Relaxed structures: In0.4375Ga0.5625As0.25P0.75/Al0.4375Ga0.5625As on In0.375Al0.625As(001)

Each layer is strained to the substrate's lattice, and an alloy is one quasirandom cell.

A superlattice of the two layers (Al10As29Ga26In12P19), relaxed in r2SCAN:
96
Lattice="8.235 0 0 0 8.235 0 0 0 33.1315" pbc="T T T"
In 4.113 4.154 0.744
Ga 4.166 8.185 0.667
In 8.203 8.2 0.7
In 0.012 4.163 0.752
As 2.18 8.142 2.114
P 6.064 8.137 2.087
P 6.176 4.215 2.214
P 2.066 4.219 2.256
In 6.136 2.023 3.527
Ga 6.14 6.211 3.498
In 2.102 2.06 3.611
Ga 2.104 6.178 3.59
P 8.198 6.285 4.769
P 4.168 6.176 4.9
P 8.209 1.955 4.977
P 4.15 2.066 5.097
In 8.166 4.18 6.243
Ga 8.164 8.177 6.218
Ga 4.195 4.169 6.275
Ga 4.189 8.19 6.258
As 2.049 8.127 7.51
As 2.16 4.228 7.627
P 6.185 8.213 7.603
P 6.077 4.135 7.711
Ga 6.176 2.03 8.939
Ga 6.148 6.203 8.947
In 2.047 2.02 9.013
Ga 2.091 6.221 9.018
P 8.216 6.174 10.181
P 8.103 2.068 10.327
P 4.143 6.282 10.301
As 4.234 1.949 10.454
In 8.156 8.179 11.724
In 4.141 4.214 11.796
In 8.195 4.182 11.754
Ga 4.191 8.123 11.795
As 2.133 8.129 13.148
P 2.041 4.226 13.226
P 6.09 8.098 13.218
P 6.179 4.235 13.291
In 6.151 2.034 14.586
In 2.07 2.081 14.597
Ga 2.06 6.152 14.612
Ga 6.164 6.181 14.631
P 4.109 6.168 15.928
P 8.233 6.186 15.918
P 8.226 2.049 16.058
P 4.114 2.06 16.083
Al 8.229 4.146 17.23
Al 0.003 8.205 17.243
Ga 4.117 4.15 17.269
Ga 4.108 8.196 17.264
As 2.046 4.135 18.614
As 6.182 4.14 18.616
As 2.05 8.217 18.626
As 6.178 8.212 18.612
Al 2.056 2.062 19.97
Ga 6.174 2.058 19.965
Ga 2.055 6.173 20.004
Ga 6.175 6.176 20.006
As 4.117 2.059 21.341
As 8.233 2.057 21.345
As 4.116 6.175 21.367
As 8.233 6.179 21.375
Ga 4.119 0.003 22.727
Al 8.233 0.005 22.73
Ga 4.12 4.115 22.726
Ga 8.233 4.115 22.723
As 2.056 0.002 24.101
As 6.178 0.002 24.102
As 2.059 4.116 24.101
As 6.177 4.116 24.101
Al 2.057 2.06 25.463
Al 6.18 2.06 25.469
Al 2.055 6.176 25.464
Ga 6.178 6.174 25.472
As 0.003 2.066 26.837
As 4.117 2.061 26.815
As 4.115 6.175 26.832
As 0.003 6.17 26.855
Al 0.002 0.008 28.201
Ga 4.121 0.007 28.196
Al 0.007 4.11 28.23
Ga 4.118 4.111 28.198
As 2.063 0.016 29.565
As 6.177 0.015 29.566
As 2.082 4.102 29.598
As 6.161 4.103 29.579
Ga 2.084 6.192 30.923
Ga 6.163 6.18 30.915
Al 2.085 2.043 30.985
Ga 6.157 2.055 30.98
As 0.003 6.167 32.228
As 0.005 2.076 32.309
As 4.127 6.245 32.306
As 4.123 1.978 32.394
